Relaxed surfaces of AsN31Li32Hf16 (P3m1)

Miller indices refer to the conventional cell with roughly a = 13.1 Å, c = 5.5 Å. A slab's termination, or an adsorbate's site, needn't be the most stable one. Unless it was free, the lattice is the bulk crystal's, which may come from another functional.

A (0001) slab (2 As, 32 Hf, 64 Li and 62 N atoms), relaxed in r2SCAN with the first 64 atoms held:
160
Lattice="13.0545 0 0 -6.5273 11.3056 0 0 0 24.814" pbc="T T F"
N 0 1.924 10.84
N -4.861 10.343 10.84
N 4.861 10.343 10.84
N 3.291 1.9 10.914
N 6.527 1.889 10.91
N 9.763 1.9 10.914
N -1.635 4.721 10.919
N 1.635 4.721 10.919
N 4.9 4.708 10.91
N 8.155 4.708 10.91
N -3.256 7.529 10.919
N 0 7.537 10.918
N 3.256 7.529 10.919
N 6.527 7.505 10.914
N -1.621 10.361 10.919
N 1.621 10.361 10.919
Li 0 0 11.452
Li 3.326 0.04 11.79
Li 6.527 0.001 11.798
Li 9.728 0.04 11.79
Li 4.904 2.832 11.78
Li 8.15 2.832 11.78
Li 1.697 2.861 11.79
Li 11.357 2.861 11.79
Li 6.527 5.642 11.78
Li 0 5.661 11.815
Li 3.265 5.652 11.798
Li 9.79 5.652 11.798
Li 4.898 8.405 11.79
Li 8.156 8.405 11.79
Li -1.625 8.475 11.815
Li 1.625 8.475 11.815
Li 0 2.177 12.999
Li -4.642 10.217 12.999
Li 4.642 10.217 12.999
Li 3.29 1.899 13.104
Li 6.527 1.899 13.09
Li 9.765 1.899 13.104
Li -1.634 4.735 13.121
Li 1.634 4.735 13.121
Li 4.908 4.703 13.09
Li 8.147 4.703 13.09
Li -3.243 7.523 13.121
Li 0 7.537 13.122
Li 3.243 7.523 13.121
Li 6.527 7.507 13.104
Li -1.609 10.353 13.121
Li 1.609 10.353 13.121
As 0 0 13.615
N 3.339 0.004 13.995
N 6.527 0 13.998
N 9.716 0.004 13.995
N 4.906 2.832 13.991
N 8.149 2.832 13.991
N 1.673 2.889 13.995
N 11.382 2.889 13.995
N 6.527 5.641 13.991
N -3.263 5.653 13.998
N 0 5.67 14.002
N 3.263 5.653 13.998
N 4.862 8.412 13.995
N 8.193 8.412 13.995
N -1.617 8.471 14.002
N 1.617 8.471 14.002
Li 0 2.318 7.476
Li -4.519 10.146 7.476
Li 4.519 10.146 7.476
Li 3.28 1.894 7.581
Li 6.527 1.899 7.62
Li 9.775 1.894 7.581
Li 4.908 4.703 7.62
Li 8.146 4.703 7.62
Li 0 7.537 7.643
Li 6.527 7.518 7.581
As 0 0 7.689
Li -1.643 4.75 7.657
Li 1.643 4.75 7.657
Li -3.235 7.507 7.657
Li 3.235 7.507 7.657
Li -1.592 10.354 7.657
Li 1.592 10.354 7.657
N 6.527 -0.001 8.523
N 4.906 2.832 8.508
N 8.149 2.832 8.508
N -1.669 2.896 8.53
N 1.669 2.896 8.53
N 6.527 5.641 8.508
N -3.263 5.653 8.523
N 0 5.669 8.524
N 3.263 5.653 8.523
N -4.854 8.412 8.53
N 4.854 8.412 8.53
N -1.618 8.471 8.524
N 1.618 8.471 8.524
N -3.185 11.303 8.53
N 3.185 11.303 8.53
Hf 4.919 0.943 9.693
Hf 8.135 0.943 9.693
Hf 1.725 0.996 9.661
Hf 11.33 0.996 9.661
Hf 0 3.783 9.749
Hf 3.276 3.789 9.693
Hf 6.527 3.769 9.707
Hf 9.778 3.789 9.693
Hf -1.624 6.6 9.727
Hf 1.624 6.6 9.727
Hf 4.885 6.574 9.693
Hf 8.17 6.574 9.693
Hf 6.527 9.314 9.661
Hf -3.251 9.414 9.749
Hf 0 9.412 9.727
Hf 3.251 9.414 9.749
Hf 4.916 0.941 15.181
Hf 8.139 0.941 15.181
Hf 0 3.786 15.206
Hf 3.273 3.787 15.181
Hf 6.527 3.769 15.192
Hf 9.782 3.787 15.181
Hf -1.626 6.598 15.209
Hf 1.626 6.598 15.209
Hf 4.884 6.578 15.181
Hf 8.17 6.578 15.181
Hf -3.249 9.413 15.206
Hf 0 9.415 15.209
Hf 3.249 9.413 15.206
Hf 1.714 0.99 15.259
Hf 11.34 0.99 15.259
Hf 6.527 9.326 15.259
N 0 1.893 16.386
N 3.283 1.896 16.406
N 6.527 1.887 16.392
N 9.771 1.896 16.406
N -1.628 4.72 16.4
N 1.628 4.72 16.4
N 4.898 4.709 16.392
N 8.156 4.709 16.392
N -3.253 7.535 16.4
N 0 7.537 16.399
N 3.253 7.535 16.4
N 6.527 7.514 16.406
N -4.888 10.359 16.386
N -1.625 10.356 16.4
N 1.625 10.356 16.4
N 4.888 10.359 16.386
Li 0 0 17.24
Li 6.527 0.001 17.274
Li 4.906 2.832 17.263
Li 8.149 2.832 17.263
Li -1.634 2.868 17.291
Li 1.634 2.868 17.291
Li 6.527 5.641 17.263
Li -3.264 5.652 17.274
Li 0 5.659 17.284
Li 3.264 5.652 17.274
Li -4.861 8.456 17.291
Li -1.627 8.476 17.284
Li 1.627 8.476 17.284
Li 4.861 8.456 17.291
Li -3.227 11.287 17.291
Li 3.227 11.287 17.291
